Relaxed structures from a DFT study of these cases:
- tricarbonyl(2,3-dimethylbutadiene)ruthenium adsorbed on a full inhibitor layer of butanethiol (bound by BuSH → C4H9S* + ½ H2; 5.6 per nm²) on bare TiN(100)
- the reaction [C4H9S]* + Ru(dmbd)(CO)3 → [C4H9S]Ru(dmbd)(CO)2* + CO (Ru(dmbd)(CO)3 = tricarbonyl(2,3-dimethylbutadiene)ruthenium) at a full inhibitor layer of butanethiol (bound by BuSH → C4H9S* + ½ H2; 5.6 per nm²) on bare TiN(100)
- the reaction Ru(dmbd)(CO)3 → Ru(dmbd)(CO)2* + CO* (Ru(dmbd)(CO)3 = tricarbonyl(2,3-dimethylbutadiene)ruthenium) at a full inhibitor layer of butanethiol (bound by BuSH → C4H9S* + ½ H2; 5.6 per nm²) on bare TiN(100)
- the reaction Ru(dmbd)(CO)3 → Ru(CO)3* + dmbd* (Ru(dmbd)(CO)3 = tricarbonyl(2,3-dimethylbutadiene)ruthenium) at a full inhibitor layer of butanethiol (bound by BuSH → C4H9S* + ½ H2; 5.6 per nm²) on bare TiN(100)
- tricarbonyl(2,3-dimethylbutadiene)ruthenium adsorbed on a full inhibitor layer of butanethiol (bound by BuSH → C4H9S* + ½ H2; 5.6 per nm²), less one molecule per cell, on bare TiN(100)
- the reaction Ru(dmbd)(CO)3 → Ru(dmbd)(CO)2* + CO* (Ru(dmbd)(CO)3 = tricarbonyl(2,3-dimethylbutadiene)ruthenium) at a full inhibitor layer of butanethiol (bound by BuSH → C4H9S* + ½ H2; 5.6 per nm²), less one molecule per cell, on bare TiN(100)
- the reaction [C4H9S]* + Ru(dmbd)(CO)3 → [C4H9S]Ru(dmbd)(CO)2* + CO (Ru(dmbd)(CO)3 = tricarbonyl(2,3-dimethylbutadiene)ruthenium) at a full inhibitor layer of butanethiol (bound by BuSH → C4H9S* + ½ H2; 5.6 per nm²), less one molecule per cell, on bare TiN(100)
- the reaction Ru(dmbd)(CO)3 → Ru(CO)3* + dmbd* (Ru(dmbd)(CO)3 = tricarbonyl(2,3-dimethylbutadiene)ruthenium) at a full inhibitor layer of butanethiol (bound by BuSH → C4H9S* + ½ H2; 5.6 per nm²), less one molecule per cell, on bare TiN(100)

They can include metastable forms and reference structures, such as a clean host or a free molecule. Learned potentials proposed many of the starting structures, and made any amorphous part.

A slab (C36H81N80S9Ti80), relaxed in r2SCAN+rVV10 with the first 80 atoms held:
286
Lattice="13.3585 0 0 0 13.3585 0 0 0 27.5" pbc="T T F"
N 0 0 6
N 6.679 0 6
Ti 4.676 0.668 6
Ti 11.355 0.668 6
N 2.672 1.336 6
N 9.351 1.336 6
Ti 0.668 2.004 6
Ti 7.347 2.004 6
N 5.343 2.672 6
N 12.023 2.672 6
Ti 3.34 3.34 6
Ti 10.019 3.34 6
N 1.336 4.008 6
N 8.015 4.008 6
Ti 6.011 4.676 6
Ti 12.691 4.676 6
N 4.008 5.343 6
N 10.687 5.343 6
Ti 2.004 6.011 6
Ti 8.683 6.011 6
N 0 6.679 6
N 6.679 6.679 6
Ti 4.676 7.347 6
Ti 11.355 7.347 6
N 2.672 8.015 6
N 9.351 8.015 6
Ti 0.668 8.683 6
Ti 7.347 8.683 6
N 5.343 9.351 6
N 12.023 9.351 6
Ti 3.34 10.019 6
Ti 10.019 10.019 6
N 1.336 10.687 6
N 8.015 10.687 6
Ti 6.011 11.355 6
Ti 12.691 11.355 6
N 4.008 12.023 6
N 10.687 12.023 6
Ti 2.004 12.691 6
Ti 8.683 12.691 6
Ti 0 0 8.112
Ti 6.679 0 8.112
N 4.676 0.668 8.112
N 11.355 0.668 8.112
Ti 2.672 1.336 8.112
Ti 9.351 1.336 8.112
N 0.668 2.004 8.112
N 7.347 2.004 8.112
Ti 5.343 2.672 8.112
Ti 12.023 2.672 8.112
N 3.34 3.34 8.112
N 10.019 3.34 8.112
Ti 1.336 4.008 8.112
Ti 8.015 4.008 8.112
N 6.011 4.676 8.112
N 12.691 4.676 8.112
Ti 4.008 5.343 8.112
Ti 10.687 5.343 8.112
N 2.004 6.011 8.112
N 8.683 6.011 8.112
Ti 0 6.679 8.112
Ti 6.679 6.679 8.112
N 4.676 7.347 8.112
N 11.355 7.347 8.112
Ti 2.672 8.015 8.112
Ti 9.351 8.015 8.112
N 0.668 8.683 8.112
N 7.347 8.683 8.112
Ti 5.343 9.351 8.112
Ti 12.023 9.351 8.112
N 3.34 10.019 8.112
N 10.019 10.019 8.112
Ti 1.336 10.687 8.112
Ti 8.015 10.687 8.112
N 6.011 11.355 8.112
N 12.691 11.355 8.112
Ti 4.008 12.023 8.112
Ti 10.687 12.023 8.112
N 2.004 12.691 8.112
N 8.683 12.691 8.112
Ti 4.694 0.654 10.21
Ti 11.375 0.671 10.221
N 2.678 1.336 10.233
Ti 0.653 1.995 10.208
Ti 7.362 2.023 10.24
Ti 10.022 3.322 10.244
Ti 5.996 4.662 10.242
Ti 12.701 4.686 10.223
N 10.682 5.347 10.24
Ti 1.981 6.005 10.24
Ti 8.665 6.024 10.21
Ti 4.681 7.335 10.238
Ti 11.338 7.373 10.22
Ti 0.678 8.689 10.222
Ti 7.33 8.677 10.235
Ti 3.332 10 10.232
Ti 10.026 10.034 10.221
Ti 12.677 11.347 10.232
Ti 6.028 11.355 10.219
Ti 2.016 12.668 10.201
Ti 8.675 12.7 10.244
N 6.685 0.012 10.267
N 9.36 1.332 10.277
N 5.341 2.666 10.271
N 12.026 2.68 10.262
Ti 3.337 3.36 10.256
N 1.329 4.001 10.274
N 8.015 4.015 10.275
N 3.992 5.346 10.281
N 6.672 6.668 10.273
N 13.344 6.692 10.266
N 2.673 7.999 10.273
N 9.338 8.031 10.261
N 5.336 9.351 10.267
N 12.025 9.352 10.265
N 1.331 10.686 10.267
N 8.021 10.683 10.268
N 4.019 12.003 10.256
N 10.683 12.038 10.27
N 0.012 13.342 10.26
N 4.622 0.618 12.238
Ti 2.694 1.331 12.213
N 0.713 1.933 12.236
Ti 10.68 5.347 12.222
N 8.726 6.055 12.243
N 6.072 11.384 12.246
N 2.082 12.692 12.223
N 11.444 0.695 12.254
N 7.414 2.038 12.301
N 5.938 4.641 12.305
N 12.652 4.743 12.29
N 1.907 5.98 12.296
N 11.28 7.342 12.283
N 4.725 7.371 12.275
N 0.718 8.712 12.259
N 7.278 8.652 12.293
N 3.278 9.979 12.299
N 10.076 10.062 12.251
N 12.634 11.332 12.306
N 8.616 12.665 12.293
Ti 6.663 0.037 12.364
Ti 9.375 1.343 12.388
Ti 5.346 2.666 12.383
Ti 12.059 2.663 12.372
N 3.323 3.327 12.444
N 10.034 3.347 12.422
Ti 1.275 3.997 12.369
Ti 8.021 4.025 12.39
Ti 3.968 5.335 12.399
Ti 6.692 6.644 12.377
Ti 13.326 6.728 12.366
Ti 2.687 7.985 12.374
Ti 9.331 8.054 12.366
Ti 12.029 9.343 12.378
Ti 5.338 9.365 12.38
Ti 1.329 10.706 12.365
Ti 8.028 10.677 12.371
Ti 4.03 11.972 12.352
Ti 10.685 12.067 12.379
Ti 0.047 13.317 12.38
S 10.221 0.161 14.497
S 6.018 1.461 14.527
S 13.329 2.991 14.53
S 7.655 5.393 14.542
S 3.576 6.71 14.533
S 12.93 8.205 14.548
S 8.951 9.455 14.499
S 4.984 10.779 14.51
S 0.962 12.251 14.519
H 3.839 0.435 14.686
H 12.022 4.968 14.881
H 1.367 5.952 15.14
H 8.079 12.568 15.07
H 5.48 4.589 15.191
H 6.795 8.61 15.191
H 10.766 7.384 15.265
H 2.856 9.932 15.305
C 4.527 0.907 15.402
H 12.4 11.065 15.373
H 3.457 2.777 15.455
H 10.468 3.133 15.518
C 12.368 4.156 15.535
H 12.309 12.81 15.618
C 8.975 12.854 15.633
C 6.431 4.729 15.717
C 2.317 6.051 15.676
C 7.758 8.773 15.689
C 3.846 10.082 15.75
C 12.968 11.944 15.696
C 11.715 7.608 15.767
H 6.776 3.74 16.026
H 2.635 5.049 15.979
H 8.136 7.792 15.986
H 4.237 9.094 16.008
H 4.833 0.111 16.084
H 9.395 11.937 16.055
C 3.821 2.02 16.163
H 12.111 6.673 16.164
H 1.959 0.964 16.311
H 8.27 1.419 16.252
C 11.197 3.496 16.252
H 13.051 4.601 16.265
H 1.754 7.924 16.547
H 11.002 9.485 16.53
H 5.871 6.615 16.568
H 7.109 10.614 16.578
C 8.623 0.496 16.721
H 10.136 5.318 16.671
H 3.153 11.853 16.744
H 4.536 2.525 16.819
H 11.558 2.61 16.787
C 6.254 5.65 16.913
C 2.17 6.968 16.884
C 11.504 8.59 16.911
C 7.602 9.689 16.893
C 2.656 1.474 16.984
C 3.766 10.977 16.98
H 6.715 12.938 17.042
H 1.506 3.301 17.075
C 0.08 11.805 17.135
C 10.531 4.461 17.227
H 4.768 11.351 17.224
H 9.523 0.752 17.292
H 3.165 7.185 17.289
H 12.481 8.91 17.292
H 8.594 9.973 17.262
H 0.537 10.822 17.291
H 0.858 12.549 17.34
H 8.615 3.463 17.379
H 7.232 5.84 17.37
H 4.328 4.898 17.505
H 0.303 6.161 17.601
H 5.826 8.747 17.644
H 3.038 0.716 17.678
H 9.712 7.665 17.668
C 7.545 13.313 17.652
C 1.918 2.554 17.758
H 11.294 4.854 17.908
H 2.23 9.821 17.947
H 11.489 11.293 17.885
H 11.849 13.004 17.932
C 9.41 3.825 18.034
C 5.31 5.068 17.96
C 1.301 6.386 17.994
C 10.694 7.973 18.048
C 6.814 9.033 18.02
H 6.619 1.859 18.09
C 12.282 12.012 18.109
C 3.199 10.259 18.2
H 7.934 12.447 18.198
H 1.085 2.138 18.33
H 5.677 4.082 18.269
H 1.724 5.429 18.32
H 7.307 8.098 18.308
H 11.19 7.054 18.377
H 2.583 3.068 18.459
H 3.85 9.416 18.457
C 7.025 0.999 18.63
H 9.775 2.972 18.611
H 8.968 4.538 18.734
H 4.786 6.948 18.912
H 0.704 8.267 18.899
H 10.03 9.834 18.959
H 6.17 10.866 18.985
C 5.163 5.96 19.186
C 1.17 7.322 19.189
C 10.523 8.901 19.242
C 6.663 9.926 19.243
H 2.378 12.011 19.172
H 6.232 0.596 19.264
H 7.823 1.365 19.281
C 3.052 11.183 19.4
H 2.15 7.556 19.613
C 12.705 11.887 19.565
H 6.126 6.104 19.683
H 11.492 9.161 19.674
H 7.638 10.173 19.669
H 4.017 11.609 19.687
H 13.179 10.92 19.755
H 0.07 12.661 19.83
H 4.472 5.529 19.914
H 0.56 6.878 19.979
H 9.922 8.433 20.025
H 6.071 9.441 20.022
H 11.852 11.98 20.241
H 2.649 10.655 20.267

A slab (C45H91N80O3RuS9Ti80), relaxed in r2SCAN+rVV10 with the first 80 atoms held:
309
Lattice="13.3585 0 0 0 13.3585 0 0 0 32.5" pbc="T T F"
N 0 0 6
N 6.679 0 6
Ti 4.676 0.668 6
Ti 11.355 0.668 6
N 2.672 1.336 6
N 9.351 1.336 6
Ti 0.668 2.004 6
Ti 7.347 2.004 6
N 5.343 2.672 6
N 12.023 2.672 6
Ti 3.34 3.34 6
Ti 10.019 3.34 6
N 1.336 4.008 6
N 8.015 4.008 6
Ti 6.011 4.676 6
Ti 12.691 4.676 6
N 4.008 5.343 6
N 10.687 5.343 6
Ti 2.004 6.011 6
Ti 8.683 6.011 6
N 0 6.679 6
N 6.679 6.679 6
Ti 4.676 7.347 6
Ti 11.355 7.347 6
N 2.672 8.015 6
N 9.351 8.015 6
Ti 0.668 8.683 6
Ti 7.347 8.683 6
N 5.343 9.351 6
N 12.023 9.351 6
Ti 3.34 10.019 6
Ti 10.019 10.019 6
N 1.336 10.687 6
N 8.015 10.687 6
Ti 6.011 11.355 6
Ti 12.691 11.355 6
N 4.008 12.023 6
N 10.687 12.023 6
Ti 2.004 12.691 6
Ti 8.683 12.691 6
Ti 0 0 8.112
Ti 6.679 0 8.112
N 4.676 0.668 8.112
N 11.355 0.668 8.112
Ti 2.672 1.336 8.112
Ti 9.351 1.336 8.112
N 0.668 2.004 8.112
N 7.347 2.004 8.112
Ti 5.343 2.672 8.112
Ti 12.023 2.672 8.112
N 3.34 3.34 8.112
N 10.019 3.34 8.112
Ti 1.336 4.008 8.112
Ti 8.015 4.008 8.112
N 6.011 4.676 8.112
N 12.691 4.676 8.112
Ti 4.008 5.343 8.112
Ti 10.687 5.343 8.112
N 2.004 6.011 8.112
N 8.683 6.011 8.112
Ti 0 6.679 8.112
Ti 6.679 6.679 8.112
N 4.676 7.347 8.112
N 11.355 7.347 8.112
Ti 2.672 8.015 8.112
Ti 9.351 8.015 8.112
N 0.668 8.683 8.112
N 7.347 8.683 8.112
Ti 5.343 9.351 8.112
Ti 12.023 9.351 8.112
N 3.34 10.019 8.112
N 10.019 10.019 8.112
Ti 1.336 10.687 8.112
Ti 8.015 10.687 8.112
N 6.011 11.355 8.112
N 12.691 11.355 8.112
Ti 4.008 12.023 8.112
Ti 10.687 12.023 8.112
N 2.004 12.691 8.112
N 8.683 12.691 8.112
Ti 4.678 0.657 10.226
Ti 11.375 0.672 10.229
N 2.672 1.339 10.247
Ti 7.362 2.011 10.222
N 1.336 4.006 10.244
Ti 5.996 4.665 10.24
Ti 12.702 4.667 10.236
N 10.685 5.339 10.241
Ti 1.986 6.017 10.222
Ti 8.67 6.021 10.21
Ti 4.682 7.348 10.223
Ti 11.343 7.361 10.217
Ti 0.679 8.69 10.218
Ti 7.329 8.675 10.23
Ti 3.329 10.009 10.227
Ti 10.026 10.026 10.218
Ti 12.678 11.348 10.231
Ti 6.026 11.361 10.217
Ti 2.018 12.689 10.22
Ti 8.679 12.691 10.238
N 6.683 0.006 10.26
N 9.363 1.326 10.283
Ti 0.654 2.002 10.261
N 5.342 2.664 10.274
N 12.026 2.674 10.262
Ti 3.333 3.344 10.251
Ti 10.027 3.315 10.257
N 8.017 4.013 10.271
N 3.996 5.347 10.274
N 6.673 6.668 10.263
N 13.344 6.686 10.263
N 2.673 8.009 10.262
N 9.339 8.025 10.257
N 12.026 9.346 10.263
N 5.335 9.358 10.267
N 1.331 10.692 10.261
N 8.02 10.677 10.267
N 4.015 12.011 10.264
N 10.684 12.029 10.262
N 0.01 13.349 10.276
N 7.403 2.04 12.243
Ti 10.687 5.341 12.227
N 8.729 6.044 12.248
N 6.074 11.382 12.244
N 2.065 12.7 12.245
N 4.645 0.631 12.286
N 11.412 0.678 12.258
Ti 2.682 1.343 12.299
Ti 5.349 2.644 12.345
Ti 1.328 4.027 12.304
N 5.935 4.64 12.283
N 1.938 6.012 12.259
N 11.281 7.328 12.272
N 4.722 7.371 12.259
N 7.27 8.647 12.281
N 0.721 8.712 12.257
N 3.276 9.987 12.289
N 10.072 10.043 12.263
N 12.626 11.32 12.288
N 8.62 12.657 12.288
Ti 6.685 0.018 12.391
Ti 9.376 1.304 12.376
N 0.682 1.993 12.381
Ti 12.045 2.676 12.419
N 3.353 3.345 12.38
N 10.009 3.341 12.403
Ti 8.011 4.028 12.376
N 12.679 4.706 12.358
Ti 3.988 5.366 12.36
Ti 6.686 6.651 12.369
Ti 13.337 6.712 12.36
Ti 2.678 7.996 12.387
Ti 9.33 8.037 12.364
Ti 12.029 9.326 12.364
Ti 5.328 9.37 12.374
Ti 1.334 10.696 12.369
Ti 8.028 10.661 12.362
Ti 4.035 12.003 12.365
Ti 10.683 12.021 12.397
Ti 0.02 13.318 12.367
O 1.507 4.279 14.462
S 7.524 5.431 14.501
S 12.947 8.106 14.513
S 8.911 9.346 14.511
S 4.962 10.842 14.504
S 0.959 12.038 14.511
S 10.333 13.202 14.543
O 2.746 1.279 14.557
S 6.534 1.313 14.551
S 3.571 6.961 14.562
H 10.442 4.413 14.77
S 12.02 2.6 14.927
H 5.299 4.65 15.028
H 6.718 8.527 15.126
H 10.805 7.191 15.185
C 1.821 1.41 15.268
H 2.807 10.087 15.287
H 8.247 12.27 15.342
C 1.189 3.632 15.395
H 1.41 6.361 15.436
H 12.176 11.295 15.353
C 10.868 3.846 15.605
C 6.227 4.772 15.599
H 4.675 0.249 15.674
H 9.043 2.739 15.698
C 11.755 7.399 15.691
C 7.668 8.666 15.655
C 3.782 10.254 15.756
C 13.172 11.439 15.781
C 9.245 12.419 15.769
H 6.556 3.777 15.897
C 2.401 6.465 15.875
H 8.02 7.673 15.944
C 5.687 0.533 15.962
H 12.177 6.445 16.023
H 9.658 11.427 15.969
H 4.152 9.282 16.086
H 0.18 10.461 16.106
H 11.441 4.538 16.216
H 2.731 5.483 16.22
H 6.228 12.967 16.18
Ru 0.617 2.334 16.41
C 9.747 3.192 16.404
H 5.5 6.587 16.485
H 11.08 9.249 16.549
H 7.041 10.506 16.564
H 3.202 12.152 16.594
H 12.656 13.35 16.612
H 1.883 8.358 16.732
C 6.002 5.671 16.808
H 8.607 0.796 16.855
H 8.947 5.132 16.882
C 11.542 8.315 16.888
C 7.494 9.558 16.874
C 3.673 11.221 16.93
C 13.14 12.416 16.95
H 5.025 2.307 16.967
H 10.167 2.367 16.98
C 9.201 13.255 17.039
C 2.321 7.409 17.055
C 5.694 1.462 17.164
H 6.97 5.972 17.217
H 0.81 12.663 17.235
H 10.216 0.24 17.272
H 6.698 1.89 17.281
H 12.518 8.58 17.313
H 8.48 9.798 17.283
H 4.679 11.485 17.273
C 9.013 4.146 17.35
H 3.325 7.633 17.43
H 7.982 3.798 17.462
H 4.22 4.687 17.543
H 12.67 4.446 17.63
H 9.699 7.421 17.552
H 5.668 8.645 17.559
H 2.952 2.432 17.838
H 0.48 6.571 17.783
H 1.872 10.386 17.751
C 12.937 3.422 17.919
C 5.209 4.984 17.914
H 11.381 11.605 17.885
H 11.979 2.882 17.997
C 10.685 7.664 17.966
C 6.651 8.906 17.965
H 7.627 12.181 18.034
C 1.934 2.094 18.064
C 2.885 10.626 18.091
H 2.018 1.001 18.191
H 5.72 4.056 18.182
C 1.479 6.8 18.175
C 12.405 11.871 18.166
C 8.644 12.518 18.248
H 11.139 6.708 18.251
H 7.117 7.959 18.255
H 4.267 0.427 18.399
H 3.34 9.673 18.376
H 9.228 11.608 18.427
C 5.298 0.784 18.47
H 1.908 5.834 18.47
H 12.885 10.936 18.483
H 5.92 13.254 18.619
C 9.623 4.265 18.739
H 10.645 4.638 18.706
H 10.078 9.501 18.95
H 11.93 0.448 19.025
H 4.568 6.789 18.95
H 5.986 10.722 18.957
H 0.891 8.659 19.133
H 2.349 12.486 19.084
H 9.646 3.292 19.24
C 0.28 3.425 19.233
C 5.061 5.838 19.166
C 10.531 8.539 19.202
C 6.48 9.779 19.201
H 8.14 0.974 19.31
C 1.422 2.735 19.319
C 2.811 11.523 19.318
C 12.399 12.862 19.319
H 9.04 4.948 19.364
C 1.356 7.705 19.393
C 8.657 0.031 19.495
H 4.77 2.569 19.567
H 6.039 6.067 19.599
H 0.057 13.097 19.644
C 5.439 1.716 19.664
H 6.456 2.107 19.743
H 11.504 8.745 19.657
H 7.447 10.02 19.65
H 3.806 11.728 19.72
H 9.678 0.272 19.794
H 2.338 7.926 19.82
H 4.471 5.326 19.93
H 12.893 5.266 20.012
H 9.902 8.061 19.956
H 5.875 9.275 19.959
H 2.22 11.057 20.11
H 0.753 7.241 20.176
H 11.853 12.471 20.18
C 13.003 4.223 20.33
H 8.165 12.901 20.339
H 11.991 3.868 20.547
H 5.201 1.212 20.602
H 2.643 1.553 20.626
C 2.227 2.563 20.573
H 3.077 3.251 20.606
H 0.218 4.216 21.258
H 1.634 2.725 21.472
O 11.328 1.513 21.903
C 12.418 1.354 22.14

A slab (C44H91N80O2RuS9Ti80), relaxed in r2SCAN+rVV10 with the first 80 atoms held:
307
Lattice="13.3585 0 0 0 13.3585 0 0 0 32.5" pbc="T T F"
N 0 0 6
N 6.679 0 6
Ti 4.676 0.668 6
Ti 11.355 0.668 6
N 2.672 1.336 6
N 9.351 1.336 6
Ti 0.668 2.004 6
Ti 7.347 2.004 6
N 5.343 2.672 6
N 12.023 2.672 6
Ti 3.34 3.34 6
Ti 10.019 3.34 6
N 1.336 4.008 6
N 8.015 4.008 6
Ti 6.011 4.676 6
Ti 12.691 4.676 6
N 4.008 5.343 6
N 10.687 5.343 6
Ti 2.004 6.011 6
Ti 8.683 6.011 6
N 0 6.679 6
N 6.679 6.679 6
Ti 4.676 7.347 6
Ti 11.355 7.347 6
N 2.672 8.015 6
N 9.351 8.015 6
Ti 0.668 8.683 6
Ti 7.347 8.683 6
N 5.343 9.351 6
N 12.023 9.351 6
Ti 3.34 10.019 6
Ti 10.019 10.019 6
N 1.336 10.687 6
N 8.015 10.687 6
Ti 6.011 11.355 6
Ti 12.691 11.355 6
N 4.008 12.023 6
N 10.687 12.023 6
Ti 2.004 12.691 6
Ti 8.683 12.691 6
Ti 0 0 8.112
Ti 6.679 0 8.112
N 4.676 0.668 8.112
N 11.355 0.668 8.112
Ti 2.672 1.336 8.112
Ti 9.351 1.336 8.112
N 0.668 2.004 8.112
N 7.347 2.004 8.112
Ti 5.343 2.672 8.112
Ti 12.023 2.672 8.112
N 3.34 3.34 8.112
N 10.019 3.34 8.112
Ti 1.336 4.008 8.112
Ti 8.015 4.008 8.112
N 6.011 4.676 8.112
N 12.691 4.676 8.112
Ti 4.008 5.343 8.112
Ti 10.687 5.343 8.112
N 2.004 6.011 8.112
N 8.683 6.011 8.112
Ti 0 6.679 8.112
Ti 6.679 6.679 8.112
N 4.676 7.347 8.112
N 11.355 7.347 8.112
Ti 2.672 8.015 8.112
Ti 9.351 8.015 8.112
N 0.668 8.683 8.112
N 7.347 8.683 8.112
Ti 5.343 9.351 8.112
Ti 12.023 9.351 8.112
N 3.34 10.019 8.112
N 10.019 10.019 8.112
Ti 1.336 10.687 8.112
Ti 8.015 10.687 8.112
N 6.011 11.355 8.112
N 12.691 11.355 8.112
Ti 4.008 12.023 8.112
Ti 10.687 12.023 8.112
N 2.004 12.691 8.112
N 8.683 12.691 8.112
Ti 4.678 0.656 10.224
Ti 11.375 0.671 10.228
N 2.672 1.339 10.245
Ti 7.361 2.01 10.222
N 1.336 4.006 10.244
Ti 5.997 4.665 10.239
Ti 12.702 4.667 10.235
N 10.685 5.339 10.241
Ti 1.985 6.016 10.222
Ti 8.67 6.021 10.209
Ti 4.682 7.348 10.223
Ti 11.342 7.361 10.217
Ti 0.679 8.69 10.218
Ti 7.328 8.675 10.23
Ti 3.329 10.009 10.226
Ti 10.028 10.027 10.217
Ti 12.678 11.349 10.231
Ti 6.027 11.361 10.217
Ti 2.017 12.689 10.22
Ti 8.679 12.691 10.237
N 6.683 0.006 10.26
N 9.363 1.327 10.283
Ti 0.653 2.003 10.26
N 5.342 2.664 10.274
N 12.025 2.674 10.261
Ti 3.332 3.343 10.25
Ti 10.028 3.316 10.257
N 8.016 4.013 10.271
N 3.996 5.346 10.275
N 6.673 6.668 10.262
N 13.344 6.687 10.263
N 2.674 8.009 10.262
N 9.339 8.026 10.257
N 12.026 9.346 10.263
N 5.335 9.358 10.267
N 1.331 10.692 10.262
N 8.02 10.677 10.267
N 4.015 12.01 10.265
N 10.684 12.029 10.262
N 0.01 13.35 10.275
N 7.403 2.04 12.245
Ti 10.686 5.341 12.226
N 8.729 6.045 12.247
N 6.074 11.382 12.246
N 2.065 12.699 12.245
N 4.646 0.631 12.285
N 11.412 0.677 12.257
Ti 2.683 1.342 12.295
Ti 5.35 2.643 12.343
Ti 1.327 4.025 12.303
N 5.935 4.641 12.284
N 1.937 6.011 12.261
N 11.281 7.328 12.272
N 4.723 7.372 12.258
N 7.269 8.647 12.281
N 0.721 8.712 12.257
N 3.275 9.986 12.289
N 10.072 10.043 12.263
N 12.626 11.321 12.287
N 8.619 12.657 12.289
Ti 6.685 0.017 12.395
Ti 9.375 1.305 12.376
N 0.682 1.993 12.38
Ti 12.043 2.676 12.418
N 3.353 3.344 12.379
N 10.008 3.342 12.403
Ti 8.012 4.028 12.376
N 12.679 4.707 12.357
Ti 3.987 5.365 12.361
Ti 6.686 6.651 12.37
Ti 13.337 6.713 12.361
Ti 2.678 7.996 12.387
Ti 9.33 8.036 12.364
Ti 12.028 9.328 12.365
Ti 5.328 9.369 12.375
Ti 1.335 10.694 12.37
Ti 8.027 10.663 12.364
Ti 4.036 12.003 12.366
Ti 10.683 12.021 12.4
Ti 0.019 13.318 12.366
O 2.774 1.256 14.543
O 1.494 4.258 14.463
S 7.53 5.433 14.5
S 12.944 8.114 14.513
S 8.91 9.35 14.509
S 4.959 10.837 14.506
S 0.958 12.041 14.515
S 10.34 13.196 14.545
S 6.54 1.302 14.557
S 3.574 6.953 14.557
H 10.487 4.459 14.8
S 12.014 2.595 14.918
H 5.307 4.648 15.029
H 6.72 8.526 15.128
C 1.831 1.375 15.233
H 10.797 7.21 15.184
H 2.806 10.072 15.287
C 1.18 3.593 15.384
H 1.411 6.342 15.411
H 12.179 11.311 15.381
H 8.265 12.254 15.359
C 10.892 3.855 15.62
C 6.235 4.774 15.6
H 4.695 0.232 15.698
H 9.042 2.786 15.684
C 11.749 7.41 15.69
C 7.67 8.669 15.656
C 3.78 10.24 15.756
C 13.179 11.459 15.801
C 9.263 12.411 15.78
H 6.566 3.78 15.9
C 2.398 6.444 15.858
H 8.026 7.679 15.948
C 5.707 0.523 15.977
H 12.165 6.453 16.019
H 9.683 11.424 15.984
H 4.154 9.268 16.083
H 0.189 10.485 16.135
H 2.728 5.46 16.196
H 6.256 12.961 16.197
H 11.486 4.511 16.253
Ru 0.62 2.275 16.381
C 9.752 3.214 16.4
H 5.509 6.592 16.483
H 12.661 0.019 16.617
H 11.072 9.256 16.556
H 7.031 10.508 16.562
H 3.191 12.132 16.603
H 1.869 8.327 16.734
C 6.007 5.674 16.808
H 8.62 0.792 16.858
H 8.984 5.164 16.896
C 11.542 8.324 16.89
C 7.492 9.564 16.874
C 3.669 11.202 16.934
H 5.042 2.299 16.973
H 10.15 2.372 16.967
C 2.305 7.375 17.049
C 13.156 12.449 16.961
C 9.219 13.255 17.045
C 5.718 1.461 17.173
H 6.975 5.972 17.221
H 0.829 12.702 17.23
H 10.233 0.246 17.274
H 6.72 1.896 17.277
H 12.519 8.593 17.309
H 8.478 9.813 17.28
H 4.674 11.471 17.277
C 9.035 4.171 17.355
H 3.303 7.593 17.44
H 7.999 3.84 17.465
H 4.218 4.697 17.529
H 9.712 7.408 17.563
H 5.673 8.641 17.565
H 12.729 4.37 17.695
H 0.454 6.523 17.734
H 2.959 2.468 17.776
H 1.874 10.349 17.757
C 12.953 3.322 17.931
C 5.207 4.986 17.907
H 11.416 11.636 17.932
C 1.982 2.022 17.998
H 11.975 2.815 17.973
C 10.696 7.668 17.974
C 6.656 8.91 17.968
H 7.656 12.173 18.049
H 2.172 0.939 18.064
C 1.447 6.746 18.146
C 2.886 10.599 18.096
H 5.712 4.054 18.171
C 12.441 11.917 18.195
H 11.163 6.72 18.264
H 7.128 7.966 18.26
C 8.67 12.52 18.259
H 4.313 0.422 18.429
H 1.872 5.775 18.431
H 3.35 9.649 18.381
H 9.261 11.616 18.442
C 5.338 0.794 18.489
H 12.936 10.994 18.52
H 5.975 13.275 18.647
C 9.65 4.265 18.745
H 10.683 4.607 18.715
H 10.048 9.496 18.948
H 11.949 0.501 19.031
H 4.572 6.788 18.954
H 5.984 10.725 18.955
H 0.844 8.589 19.126
H 2.327 12.452 19.083
C 0.283 3.221 19.248
H 9.645 3.288 19.237
C 5.056 5.832 19.165
C 10.53 8.549 19.204
C 6.482 9.784 19.202
H 8.152 0.977 19.313
C 1.434 2.543 19.293
C 2.804 11.498 19.32
C 12.441 12.93 19.332
H 9.087 4.96 19.374
C 1.301 7.628 19.378
C 8.678 0.039 19.502
H 4.78 2.581 19.572
H 6.034 6.05 19.605
H 11.5 8.784 19.649
H 7.449 10.031 19.649
H 0.102 13.191 19.626
C 5.473 1.746 19.669
H 6.481 2.164 19.727
H 3.798 11.717 19.717
H 9.698 0.289 19.797
H 2.274 7.838 19.83
H 4.458 5.317 19.92
H 9.92 8.061 19.968
H 5.88 9.28 19.962
H 0.679 7.15 20.138
H 2.222 11.027 20.116
H 12.761 4.932 20.179
H 11.924 12.546 20.214
H 8.192 12.908 20.349
C 12.971 3.883 20.414
H 2.7 1.287 20.486
C 2.206 2.26 20.55
H 5.263 1.248 20.618
H 12.001 3.42 20.626
H 2.996 2.998 20.722
H 0.211 3.859 21.325
H 1.566 2.253 21.432
